Relaxed structures from a DFT study of these cases:
- tricarbonyl(2,3-dimethylbutadiene)ruthenium adsorbed on a full inhibitor layer of acetylacetone (enol) (bound by Hacac + NH2* → C5H7O2* + NH3; 3.4 per nm²) on amorphous Si3N4 with 4.3 NH2 and 4.3 NH per nm²
- the reaction [C5H7O2]* + Ru(dmbd)(CO)3 → [C5H7O2]Ru(dmbd)(CO)2* + CO (Ru(dmbd)(CO)3 = tricarbonyl(2,3-dimethylbutadiene)ruthenium) at a full inhibitor layer of acetylacetone (enol) (bound by Hacac + NH2* → C5H7O2* + NH3; 3.4 per nm²) on amorphous Si3N4 with 4.3 NH2 and 4.3 NH per nm²
- the reaction Ru(dmbd)(CO)3 → RuC9H10O3(NH2)* (in which the surface's Si-N bond parts, with what it took from the surface in brackets; Ru(dmbd)(CO)3 = tricarbonyl(2,3-dimethylbutadiene)ruthenium) at a full inhibitor layer of acetylacetone (enol) (bound by Hacac + NH2* → C5H7O2* + NH3; 3.4 per nm²) on amorphous Si3N4 with 4.3 NH2 and 4.3 NH per nm²
- the reaction Ru(dmbd)(CO)3 → Ru(dmbd)(CO)2* + CO (Ru(dmbd)(CO)3 = tricarbonyl(2,3-dimethylbutadiene)ruthenium) at a full inhibitor layer of acetylacetone (enol) (bound by Hacac + NH2* → C5H7O2* + NH3; 3.4 per nm²) on amorphous Si3N4 with 4.3 NH2 and 4.3 NH per nm²
- tricarbonyl(2,3-dimethylbutadiene)ruthenium adsorbed on a full inhibitor layer of acetylacetone (enol) (bound by Hacac + NH2* → C5H7O2* + NH3; 3.4 per nm²), less one molecule per cell, on amorphous Si3N4 with 4.3 NH2 and 4.3 NH per nm²
- the reaction Ru(dmbd)(CO)3 → RuC9H10O3(NH2)* (in which the surface's Si-N bond parts, with what it took from the surface in brackets; Ru(dmbd)(CO)3 = tricarbonyl(2,3-dimethylbutadiene)ruthenium) at a full inhibitor layer of acetylacetone (enol) (bound by Hacac + NH2* → C5H7O2* + NH3; 3.4 per nm²), less one molecule per cell, on amorphous Si3N4 with 4.3 NH2 and 4.3 NH per nm²
- the reaction [C5H7O2]* + Ru(dmbd)(CO)3 → [C5H7O2]Ru(dmbd)(CO)2* + CO (Ru(dmbd)(CO)3 = tricarbonyl(2,3-dimethylbutadiene)ruthenium) at a full inhibitor layer of acetylacetone (enol) (bound by Hacac + NH2* → C5H7O2* + NH3; 3.4 per nm²), less one molecule per cell, on amorphous Si3N4 with 4.3 NH2 and 4.3 NH per nm²
- the reaction Ru(dmbd)(CO)3 → Ru(dmbd)(CO)2* + CO (Ru(dmbd)(CO)3 = tricarbonyl(2,3-dimethylbutadiene)ruthenium) at a full inhibitor layer of acetylacetone (enol) (bound by Hacac + NH2* → C5H7O2* + NH3; 3.4 per nm²), less one molecule per cell, on amorphous Si3N4 with 4.3 NH2 and 4.3 NH per nm²

They can include metastable forms and reference structures, such as a clean host or a free molecule. Learned potentials proposed many of the starting structures, and made any amorphous part.

A slab (C29H58N42O11RuSi31), relaxed in r2SCAN+rVV10 with the first 39 atoms held:
172
Lattice="10.7284 0 0 0.5929 10.8538 0 0 0 30" pbc="T T F"
H 2.188 4.547 6
H 5.754 2.33 6.18
H 10.494 4.261 6.169
H 3.997 7.335 6.398
H 6.981 8.052 6.418
H 3.483 2.948 6.589
H 6.258 10.457 6.727
H 5.228 4.859 6.786
Si 1.007 4.577 6.898
H 1.956 8.568 7.009
H 10.335 1.802 7.178
N 3.734 6.919 7.282
Si 5.192 1.868 7.478
N 3.711 2.662 7.536
N 8.811 6.255 7.483
H 2.967 10.382 7.474
N 5.474 0.144 7.553
H 8.732 0.884 7.606
H 11.187 8.916 7.608
N 0.959 6.191 7.706
Si 7.428 7.49 7.714
N 8.138 0.096 7.828
Si 4.791 5.75 7.882
Si 2.231 7.385 7.867
N 10.335 8.554 8.019
N 1.193 3.546 8.275
Si 10.277 6.88 8.401
N 3.258 10.443 8.433
Si 10.619 2.415 8.501
N 6.178 6.616 8.522
Si 6.697 0.455 8.707
N 6.376 2.136 8.839
Si 2.889 3.427 8.774
Si 9.291 9.658 8.783
Si 8.696 4.95 8.914
N 7.897 8.588 8.904
N 9.094 3.269 8.985
N 3.942 4.813 9.137
N 2.371 7.853 9.543
Si 2.263 0.797 9.613
N 0.542 1.134 9.554
Si 3.489 9.264 9.636
Si 7.496 3.025 9.837
N 9.792 5.968 9.785
N 7.276 4.738 9.898
N 3.067 2.273 10.005
N 4.988 8.639 10.017
Si 6.648 8.921 10.045
Si 6.428 6.2 10.215
N 7.117 10.532 10.349
N 9.661 10.509 10.316
Si 3.933 5.097 10.823
N 3.429 10.569 10.805
Si 10.541 0.258 10.898
Si 1.968 7.074 11.107
N 7.051 7.586 11.093
N 5.016 6.29 11.244
N 2.315 5.341 11.32
N 7.775 2.429 11.444
Si 10.026 5.755 11.446
Si 8.444 10.343 11.517
Si 3.667 2.45 11.619
N 4.658 3.79 11.593
Si 4.71 7.954 11.632
N 0.977 9.685 11.643
N 11.108 7.055 11.735
N 10.514 4.105 11.761
N 3.043 7.989 12.14
N 4.754 1.267 12.198
N 10.504 1.364 12.254
Si 9.43 2.766 12.276
Si 1.413 4.223 12.325
Si 4.395 10.7 12.256
Si 10.655 8.564 12.435
N 8.972 8.861 12.375
Si 6.454 1.718 12.522
H 5.112 4.055 12.457
N 8.733 6.034 12.537
Si 7.932 7.515 12.525
N 2.227 2.708 12.597
N 5.298 9.282 12.596
N 7.425 0.391 12.918
Si 2.16 9.345 12.872
Si 1.281 1.37 13.21
H 8.533 5.276 13.188
N 2.955 10.829 13.312
H 5.326 9.084 13.599
O 6.231 2.863 13.713
H 7.76 10.662 13.706
N 9.036 3.282 13.845
H 3.605 6.089 13.759
O 1.155 4.855 13.875
O 6.991 7.588 13.915
N 0.888 8.748 13.887
H 3.763 4.348 14.083
H 9.756 3.752 14.391
H 6.187 5.23 14.439
H 8.518 2.677 14.463
C 3.434 5.304 14.501
H 1.03 8.012 14.569
O 0.726 1.626 14.749
C 1.995 5.207 14.842
C 6.319 3.171 15.004
O 4.388 8.156 15.016
H 9.301 8.505 15.029
O 5.646 0.234 15.069
H 9.255 6.743 15.105
C 7.349 7.703 15.2
H 9.059 1.051 15.256
H 3.328 1.243 15.346
C 6.578 4.618 15.252
H 7.657 4.787 15.311
H 10.515 10.403 15.31
H 4.021 5.525 15.385
C 8.803 7.656 15.502
H 2.918 2.932 15.649
C 9.286 0.208 15.906
C 1.325 1.545 15.953
C 2.764 1.911 16.002
C 5.913 0.904 16.07
C 6.221 2.314 16.051
O 10.015 4.796 16.072
C 1.572 5.448 16.115
C 4.993 8.005 16.078
H 6.139 4.939 16.195
C 6.427 7.843 16.191
H 8.959 10.554 16.189
H 8.986 7.703 16.574
C 10.995 5.222 16.685
H 2.346 5.753 16.803
H 3.153 1.834 17.014
H 6.355 2.774 17.021
C 10 0.661 17.147
C 0.63 1.175 17.056
H 6.831 7.854 17.196
H 3.179 8.21 17.198
C 5.911 0.297 17.45
C 4.226 7.978 17.381
H 6.202 10.11 17.402
H 4.313 6.988 17.84
H 6.912 0.369 17.891
H 1.147 1.247 18.005
H 8.035 4.136 17.963
O 4.074 4.288 17.996
H 5.238 0.856 18.105
H 4.642 8.689 18.098
C 10.884 5.491 18.169
O 9.464 0.537 18.251
H 9.907 5.915 18.397
H 7.483 5.949 18.489
H 0.947 6.14 18.543
H 8.152 2.44 18.61
H 10.948 4.53 18.689
C 7.981 3.487 18.831
C 4.903 4.186 18.786
C 7.273 5.982 19.552
H 6.876 6.931 19.899
C 8.491 3.948 20.092
Ru 6.272 4.098 20.1
C 8.119 5.27 20.473
H 9.224 2.016 20.639
C 5.973 2.308 20.706
H 10.385 3.319 20.833
O 5.81 1.222 21.033
C 9.329 3.054 20.956
C 5.282 4.892 21.531
H 9.538 6.344 21.637
C 8.551 5.889 21.768
H 9.091 3.137 22.015
H 7.865 6.681 22.066
O 4.695 5.407 22.37
H 8.624 5.166 22.579

A slab (C29H58N42O11RuSi31), relaxed in r2SCAN+rVV10 with the first 39 atoms held:
172
Lattice="10.7284 0 0 0.5929 10.8538 0 0 0 30" pbc="T T F"
H 2.188 4.547 6
H 5.754 2.33 6.18
H 10.494 4.261 6.169
H 3.997 7.335 6.398
H 6.981 8.052 6.418
H 3.483 2.948 6.589
H 6.258 10.457 6.727
H 5.228 4.859 6.786
Si 1.007 4.577 6.898
H 1.956 8.568 7.009
H 10.335 1.802 7.178
N 3.734 6.919 7.282
Si 5.192 1.868 7.478
N 3.711 2.662 7.536
N 8.811 6.255 7.483
H 2.967 10.382 7.474
N 5.474 0.144 7.553
H 8.732 0.884 7.606
H 11.187 8.916 7.608
N 0.959 6.191 7.706
Si 7.428 7.49 7.714
N 8.138 0.096 7.828
Si 4.791 5.75 7.882
Si 2.231 7.385 7.867
N 10.335 8.554 8.019
N 1.193 3.546 8.275
Si 10.277 6.88 8.401
N 3.258 10.443 8.433
Si 10.619 2.415 8.501
N 6.178 6.616 8.522
Si 6.697 0.455 8.707
N 6.376 2.136 8.839
Si 2.889 3.427 8.774
Si 9.291 9.658 8.783
Si 8.696 4.95 8.914
N 7.897 8.588 8.904
N 9.094 3.269 8.985
N 3.942 4.813 9.137
N 2.371 7.853 9.543
Si 2.266 0.798 9.613
N 0.545 1.134 9.55
Si 3.489 9.264 9.637
Si 7.496 3.026 9.838
N 9.794 5.967 9.786
N 7.275 4.738 9.897
N 3.069 2.273 10.004
N 4.987 8.639 10.02
Si 6.646 8.919 10.043
Si 6.426 6.2 10.215
N 7.115 10.531 10.348
N 9.66 10.513 10.312
Si 3.93 5.099 10.823
N 3.433 10.571 10.805
Si 10.543 0.256 10.891
Si 1.965 7.077 11.109
N 7.051 7.584 11.089
N 5.014 6.292 11.245
N 2.313 5.343 11.322
N 7.776 2.435 11.449
Si 10.025 5.755 11.449
Si 8.444 10.344 11.511
Si 3.666 2.452 11.618
N 4.656 3.794 11.598
Si 4.705 7.955 11.635
N 0.979 9.683 11.631
N 11.106 7.057 11.74
N 10.514 4.11 11.777
N 3.039 7.991 12.144
N 4.756 1.271 12.196
N 10.503 1.362 12.245
Si 9.434 2.765 12.281
Si 1.416 4.228 12.337
Si 4.396 10.702 12.26
Si 10.654 8.569 12.432
N 8.97 8.862 12.367
Si 6.455 1.72 12.522
H 5.093 4.065 12.469
N 8.727 6.031 12.534
Si 7.931 7.516 12.52
N 2.225 2.708 12.595
N 5.294 9.28 12.603
N 7.428 0.392 12.914
Si 2.158 9.352 12.871
Si 1.276 1.371 13.203
H 8.534 5.289 13.202
N 2.955 10.836 13.309
H 5.323 9.087 13.607
O 6.253 2.865 13.722
H 3.68 5.959 13.721
H 7.742 10.654 13.688
N 9.052 3.23 13.872
O 1.174 4.859 13.886
O 6.992 7.584 13.911
N 0.877 8.778 13.884
H 3.756 4.241 14.186
H 9.775 3.701 14.413
H 8.612 2.539 14.464
C 3.465 5.242 14.517
H 6.24 5.215 14.502
H 1.004 8.082 14.609
H 9.479 0.005 14.79
O 0.735 1.612 14.753
C 2.019 5.228 14.846
O 5.555 0.243 14.954
C 6.302 3.145 15.017
H 9.307 8.555 14.957
H 9.294 6.796 15.06
O 4.41 8.121 15.067
H 3.358 1.779 15.237
C 7.378 7.717 15.187
C 6.607 4.575 15.303
H 7.692 4.707 15.369
H 4.052 5.512 15.388
C 8.836 7.705 15.456
C 9.249 0.183 15.843
C 1.399 1.273 15.882
C 5.718 0.884 15.994
H 9.145 1.264 15.962
C 6.101 2.272 16.043
C 2.691 1.974 16.081
H 2.508 3.051 16.126
O 10.061 4.837 16.125
C 1.589 5.568 16.091
C 5.038 7.961 16.113
H 8.913 10.536 16.111
C 6.477 7.843 16.2
H 6.178 4.889 16.253
H 9.05 7.789 16.518
C 10.987 5.458 16.651
C 10.953 10.525 16.722
C 0.901 0.381 16.765
H 2.353 5.945 16.757
H 3.173 1.666 17.006
H 6.182 2.713 17.028
H 6.906 7.861 17.194
C 5.481 0.218 17.33
H 3.272 8.222 17.312
H 5.18 10.454 17.261
C 4.292 7.856 17.427
O 10.766 9.557 17.458
H 1.52 0.14 17.621
H 6.919 10.415 17.555
H 8.433 3.095 17.701
H 4.26 6.804 17.735
H 10.946 7.251 17.825
C 10.804 6.174 17.966
H 5.382 0.937 18.142
H 8.768 1.232 18.247
H 4.801 8.393 18.229
H 8.001 4.713 18.38
H 9.813 5.984 18.372
C 8.119 3.652 18.575
H 0.831 5.849 18.686
O 1.298 3.068 18.85
C 8.625 1.108 19.311
C 0.294 3.031 19.402
C 7.235 3.081 19.554
H 5.194 3.707 19.575
H 8.939 0.141 19.688
C 7.509 1.739 19.954
C 6.116 3.891 20.14
H 6.336 4.956 20.063
Ru 9.327 2.967 20.282
H 5.841 0.559 20.569
C 6.724 1.028 21.015
C 9.354 4.692 21.096
H 5.915 3.655 21.183
H 7.322 0.233 21.46
O 9.346 5.747 21.547
H 6.382 1.689 21.81
C 9.867 2.087 21.891
O 10.177 1.54 22.849

A slab (C29H58N42O11RuSi31), relaxed in r2SCAN+rVV10 with the first 39 atoms held:
172
Lattice="10.7284 0 0 0.5929 10.8538 0 0 0 30" pbc="T T F"
H 2.188 4.547 6
H 5.754 2.33 6.18
H 10.494 4.261 6.169
H 3.997 7.335 6.398
H 6.981 8.052 6.418
H 3.483 2.948 6.589
H 6.258 10.457 6.727
H 5.228 4.859 6.786
Si 1.007 4.577 6.898
H 1.956 8.568 7.009
H 10.335 1.802 7.178
N 3.734 6.919 7.282
Si 5.192 1.868 7.478
N 3.711 2.662 7.536
N 8.811 6.255 7.483
H 2.967 10.382 7.474
N 5.474 0.144 7.553
H 8.732 0.884 7.606
H 11.187 8.916 7.608
N 0.959 6.191 7.706
Si 7.428 7.49 7.714
N 8.138 0.096 7.828
Si 4.791 5.75 7.882
Si 2.231 7.385 7.867
N 10.335 8.554 8.019
N 1.193 3.546 8.275
Si 10.277 6.88 8.401
N 3.258 10.443 8.433
Si 10.619 2.415 8.501
N 6.178 6.616 8.522
Si 6.697 0.455 8.707
N 6.376 2.136 8.839
Si 2.889 3.427 8.774
Si 9.291 9.658 8.783
Si 8.696 4.95 8.914
N 7.897 8.588 8.904
N 9.094 3.269 8.985
N 3.942 4.813 9.137
N 2.371 7.853 9.543
Si 2.265 0.798 9.612
N 0.545 1.134 9.551
Si 3.489 9.264 9.637
Si 7.496 3.026 9.837
N 9.793 5.968 9.787
N 7.275 4.738 9.897
N 3.07 2.273 10.003
N 4.987 8.639 10.021
Si 6.647 8.919 10.044
Si 6.426 6.2 10.216
N 7.116 10.531 10.348
N 9.661 10.513 10.313
Si 3.929 5.099 10.823
N 3.433 10.571 10.804
Si 10.544 0.254 10.891
Si 1.964 7.077 11.11
N 7.052 7.583 11.09
N 5.014 6.292 11.245
N 2.311 5.343 11.319
N 7.777 2.434 11.447
Si 10.024 5.756 11.45
Si 8.444 10.346 11.512
Si 3.666 2.451 11.617
N 4.655 3.794 11.597
Si 4.704 7.954 11.636
N 0.98 9.681 11.631
N 11.105 7.057 11.742
N 10.51 4.109 11.777
N 3.038 7.99 12.145
N 4.756 1.27 12.196
N 10.504 1.359 12.247
Si 9.434 2.762 12.282
Si 1.415 4.226 12.332
Si 4.397 10.702 12.257
Si 10.653 8.571 12.435
N 8.969 8.863 12.368
Si 6.456 1.722 12.52
H 5.093 4.063 12.467
N 8.728 6.033 12.539
Si 7.93 7.518 12.523
N 2.224 2.707 12.591
N 5.294 9.279 12.602
N 7.43 0.395 12.915
Si 2.157 9.351 12.872
Si 1.278 1.37 13.204
H 8.534 5.294 13.209
N 2.956 10.834 13.307
H 5.32 9.086 13.606
O 6.242 2.87 13.714
H 3.693 5.952 13.741
H 7.742 10.657 13.69
N 9.055 3.213 13.876
O 1.175 4.861 13.879
O 6.992 7.587 13.914
N 0.875 8.783 13.887
H 3.753 4.226 14.177
H 9.766 3.712 14.408
H 8.646 2.508 14.475
C 3.468 5.224 14.524
H 6.238 5.218 14.491
H 1.001 8.088 14.613
O 0.75 1.611 14.76
C 2.019 5.218 14.842
H 9.475 0.126 14.899
O 5.575 0.243 14.972
C 6.338 3.148 15.007
O 4.395 8.103 15.046
H 9.281 8.627 14.98
H 9.305 6.867 15.065
H 3.395 1.721 15.169
C 7.368 7.744 15.191
C 6.621 4.584 15.29
H 7.704 4.736 15.348
H 4.049 5.472 15.405
C 8.826 7.762 15.468
C 1.439 1.274 15.875
C 9.26 0.242 15.963
C 5.788 0.886 16.002
C 2.754 1.944 16.026
C 6.191 2.269 16.035
H 9.13 1.312 16.147
H 2.604 3.026 16.064
O 10.034 4.887 16.085
C 1.585 5.556 16.086
C 5.018 7.972 16.099
H 6.186 4.891 16.241
C 6.458 7.871 16.195
H 8.942 10.559 16.219
H 9.034 7.837 16.533
C 10.98 5.457 16.633
C 0.948 0.409 16.79
H 2.349 5.91 16.763
C 10.988 10.571 16.801
H 3.256 1.633 16.94
H 6.306 2.705 17.018
H 6.879 7.92 17.191
H 3.249 8.259 17.286
H 5.317 10.428 17.303
C 5.587 0.236 17.353
C 4.266 7.887 17.411
O 10.817 9.609 17.548
H 1.598 0.161 17.622
H 7.055 10.478 17.592
H 4.226 6.839 17.727
H 8.043 4.061 17.825
H 11.047 7.18 17.915
C 10.813 6.112 17.984
H 5.457 0.967 18.151
O 4.078 4.181 18.176
H 4.775 8.429 18.21
H 9.797 5.983 18.343
H 7.415 5.854 18.396
H 8.272 2.377 18.464
C 8.075 3.419 18.698
H 0.789 5.678 18.7
C 4.961 4.041 18.898
C 7.289 5.873 19.472
C 8.657 3.911 19.916
H 6.866 6.797 19.853
Ru 6.442 3.94 20.095
C 8.243 5.213 20.323
H 10.639 3.33 20.416
H 9.473 2.017 20.483
C 6.279 2.131 20.694
C 9.616 3.074 20.708
O 6.216 1.034 21.019
H 9.665 6.399 21.364
C 5.564 4.65 21.639
C 8.732 5.866 21.579
H 9.528 3.219 21.783
H 8.013 6.604 21.935
H 8.93 5.157 22.38
O 5.057 5.104 22.561

A slab (C20H48N42O8Si31), relaxed in r2SCAN+rVV10 with the first 39 atoms held:
149
Lattice="10.7284 0 0 0.5929 10.8538 0 0 0 27.5" pbc="T T F"
H 2.188 4.547 6
H 5.754 2.33 6.18
H 10.494 4.261 6.169
H 3.997 7.335 6.398
H 6.981 8.052 6.417
H 3.483 2.948 6.589
H 6.258 10.457 6.727
H 5.228 4.859 6.786
Si 1.007 4.577 6.898
H 1.956 8.568 7.009
H 10.335 1.802 7.178
N 3.734 6.919 7.282
Si 5.192 1.868 7.478
N 3.711 2.662 7.536
N 8.811 6.255 7.483
H 2.967 10.382 7.474
N 5.474 0.144 7.553
H 8.732 0.884 7.605
H 11.187 8.916 7.608
N 0.959 6.191 7.706
Si 7.428 7.49 7.714
N 8.138 0.096 7.828
Si 4.791 5.75 7.882
Si 2.231 7.385 7.867
N 10.335 8.554 8.019
N 1.193 3.546 8.275
Si 10.277 6.88 8.401
N 3.258 10.443 8.433
Si 10.619 2.415 8.501
N 6.178 6.616 8.522
Si 6.697 0.455 8.707
N 6.376 2.136 8.839
Si 2.889 3.427 8.774
Si 9.291 9.658 8.783
Si 8.696 4.95 8.914
N 7.897 8.588 8.904
N 9.094 3.269 8.985
N 3.942 4.813 9.137
N 2.371 7.853 9.543
N 0.544 1.133 9.549
Si 2.265 0.798 9.612
Si 3.49 9.264 9.635
Si 7.495 3.025 9.836
N 9.793 5.968 9.785
N 7.276 4.738 9.898
N 3.068 2.274 10.006
N 4.989 8.639 10.016
Si 6.648 8.921 10.044
Si 6.428 6.2 10.215
N 7.118 10.532 10.348
N 9.662 10.512 10.314
Si 3.932 5.099 10.825
N 3.431 10.57 10.804
Si 10.544 0.256 10.892
Si 1.968 7.075 11.109
N 7.05 7.587 11.092
N 5.017 6.291 11.245
N 2.316 5.343 11.328
N 7.774 2.426 11.443
Si 10.026 5.755 11.447
Si 8.445 10.347 11.515
Si 3.669 2.452 11.619
N 4.659 3.792 11.594
Si 4.711 7.955 11.631
N 0.98 9.683 11.636
N 11.109 7.056 11.738
N 10.515 4.107 11.768
N 3.044 7.99 12.142
N 4.757 1.268 12.196
N 10.509 1.361 12.246
Si 9.432 2.761 12.272
Si 1.413 4.228 12.338
Si 4.398 10.701 12.254
Si 10.656 8.568 12.433
N 8.974 8.864 12.369
Si 6.455 1.721 12.527
H 5.118 4.056 12.456
N 8.732 6.036 12.536
Si 7.936 7.52 12.522
N 2.231 2.712 12.6
N 5.301 9.283 12.596
N 7.427 0.392 12.919
Si 2.162 9.348 12.868
Si 1.285 1.37 13.203
H 8.526 5.281 13.188
N 2.958 10.83 13.309
H 5.326 9.083 13.599
O 6.214 2.856 13.723
H 7.757 10.66 13.703
N 9.028 3.254 13.841
O 1.149 4.849 13.892
H 3.535 6.145 13.883
O 7.003 7.601 13.916
N 0.888 8.757 13.885
H 3.779 4.4 14.078
H 9.733 3.756 14.377
H 6.171 5.231 14.418
H 8.548 2.626 14.467
C 3.406 5.304 14.569
H 1.028 8.021 14.566
O 0.722 1.634 14.734
C 1.971 5.124 14.902
C 6.344 3.183 15.007
H 9.31 6.805 15.049
O 4.418 8.171 15.025
O 5.674 0.265 15.084
H 9.294 8.572 15.055
H 9.038 0.874 15.154
C 6.59 4.635 15.229
C 7.371 7.704 15.199
H 3.084 2.693 15.315
H 7.668 4.816 15.266
H 3.992 5.488 15.463
C 8.829 7.683 15.489
H 3.271 0.977 15.613
H 10.633 10.397 15.632
C 1.307 1.67 15.945
C 9.31 0.261 16.014
C 2.778 1.883 15.978
O 9.94 4.774 16
C 5.96 0.926 16.085
C 6.283 2.334 16.064
C 5.019 7.98 16.081
H 6.174 4.963 16.179
C 1.533 5.226 16.188
C 6.452 7.818 16.195
H 9.017 10.6 16.381
H 9.016 7.682 16.562
C 10.928 4.99 16.701
H 2.298 5.447 16.923
H 3.122 2.096 16.989
H 6.464 2.794 17.028
C 9.889 1.087 17.137
C 0.556 1.513 17.058
H 6.855 7.797 17.201
H 3.181 8.006 17.18
C 4.247 7.922 17.381
H 6.424 10.09 17.389
C 5.941 0.313 17.463
H 4.459 6.992 17.917
H 6.856 0.571 18.004
H 5.1 0.727 18.028
H 1.03 1.701 18.014
H 4.556 8.74 18.039
O 9.233 1.306 18.151
C 10.79 5.03 18.204
H 9.773 4.773 18.489
H 11.046 6.026 18.579
H 0.756 4.326 18.668

A slab (C20H48N42O8Si31), relaxed in r2SCAN+rVV10 with the first 39 atoms held:
149
Lattice="10.7284 0 0 0.5929 10.8538 0 0 0 27.5" pbc="T T F"
H 2.188 4.547 6
H 5.754 2.33 6.18
H 10.494 4.261 6.169
H 3.997 7.335 6.398
H 6.981 8.052 6.417
H 3.483 2.948 6.589
H 6.258 10.457 6.727
H 5.228 4.859 6.786
Si 1.007 4.577 6.898
H 1.956 8.568 7.009
H 10.335 1.802 7.178
N 3.734 6.919 7.282
Si 5.192 1.868 7.478
N 3.711 2.662 7.536
N 8.811 6.255 7.483
H 2.967 10.382 7.474
N 5.474 0.144 7.553
H 8.732 0.884 7.605
H 11.187 8.916 7.608
N 0.959 6.191 7.706
Si 7.428 7.49 7.714
N 8.138 0.096 7.828
Si 4.791 5.75 7.882
Si 2.231 7.385 7.867
N 10.335 8.554 8.019
N 1.193 3.546 8.275
Si 10.277 6.88 8.401
N 3.258 10.443 8.433
Si 10.619 2.415 8.501
N 6.178 6.616 8.522
Si 6.697 0.455 8.707
N 6.376 2.136 8.839
Si 2.889 3.427 8.774
Si 9.291 9.658 8.783
Si 8.696 4.95 8.914
N 7.897 8.588 8.904
N 9.094 3.269 8.985
N 3.942 4.813 9.137
N 2.371 7.853 9.543
Si 2.266 0.798 9.611
N 0.545 1.134 9.551
Si 3.489 9.264 9.635
Si 7.496 3.025 9.838
N 9.793 5.968 9.788
N 7.276 4.738 9.898
N 3.071 2.273 10.003
N 4.988 8.639 10.016
Si 6.647 8.92 10.043
Si 6.427 6.2 10.215
N 7.116 10.531 10.348
N 9.661 10.513 10.315
Si 3.929 5.101 10.824
N 3.433 10.571 10.801
Si 10.546 0.251 10.892
Si 1.964 7.079 11.111
N 7.053 7.584 11.088
N 5.014 6.293 11.244
N 2.311 5.345 11.321
N 7.776 2.433 11.449
Si 10.024 5.756 11.451
Si 8.443 10.346 11.514
Si 3.668 2.454 11.617
N 4.656 3.796 11.598
Si 4.706 7.956 11.632
N 0.982 9.677 11.63
N 11.105 7.057 11.745
N 10.509 4.109 11.78
N 3.041 7.991 12.143
N 4.757 1.272 12.198
N 10.51 1.356 12.249
Si 9.436 2.757 12.282
Si 1.414 4.228 12.335
Si 4.397 10.703 12.25
Si 10.653 8.57 12.438
N 8.969 8.864 12.372
Si 6.456 1.725 12.526
H 5.091 4.065 12.471
N 8.727 6.036 12.541
Si 7.928 7.52 12.523
N 2.227 2.711 12.589
N 5.301 9.286 12.591
N 7.424 0.393 12.919
Si 2.16 9.351 12.873
Si 1.286 1.372 13.202
H 8.527 5.292 13.204
N 2.961 10.834 13.303
H 5.319 9.084 13.593
O 6.217 2.851 13.734
H 7.749 10.657 13.698
H 3.651 5.976 13.758
N 9.052 3.188 13.876
O 1.168 4.856 13.886
O 6.977 7.592 13.904
N 0.876 8.786 13.887
H 3.754 4.255 14.202
H 9.748 3.702 14.414
H 6.216 5.226 14.414
H 8.657 2.473 14.472
C 3.446 5.247 14.546
H 0.99 8.113 14.634
H 9.53 0.109 14.845
O 0.793 1.626 14.767
C 1.997 5.205 14.863
C 6.37 3.181 15.01
O 4.367 8.135 14.978
H 9.273 8.52 14.994
O 5.678 0.267 15.104
H 9.232 6.765 15.12
H 3.465 1.691 15.171
C 6.626 4.631 15.229
C 7.326 7.714 15.191
H 7.706 4.797 15.269
H 4.025 5.514 15.423
C 8.778 7.685 15.496
C 9.332 0.16 15.918
C 1.498 1.241 15.858
C 2.817 1.905 16.025
O 10.015 4.786 16.04
C 4.963 8.015 16.049
C 5.991 0.928 16.095
C 6.309 2.334 16.072
H 2.672 2.987 16.078
C 1.547 5.497 16.115
H 9.187 1.215 16.167
H 6.209 4.968 16.176
C 6.395 7.848 16.176
H 9.028 10.445 16.153
C 10.937 5.338 16.641
H 8.974 7.777 16.56
C 1.025 0.328 16.732
C 11.083 10.455 16.7
H 2.297 5.854 16.809
H 3.313 1.569 16.934
H 6.484 2.801 17.034
H 3.137 8.272 17.149
H 6.793 7.853 17.183
C 4.183 8.04 17.344
O 10.953 9.43 17.368
H 6.351 10.102 17.402
H 1.68 0.051 17.549
C 6.025 0.298 17.469
H 4.259 7.068 17.843
H 7.023 0.394 17.904
C 10.722 5.892 18.028
H 10.9 6.972 18.024
H 4.599 8.773 18.04
H 5.337 0.819 18.14
H 9.706 5.686 18.358
H 0.705 5.45 18.73
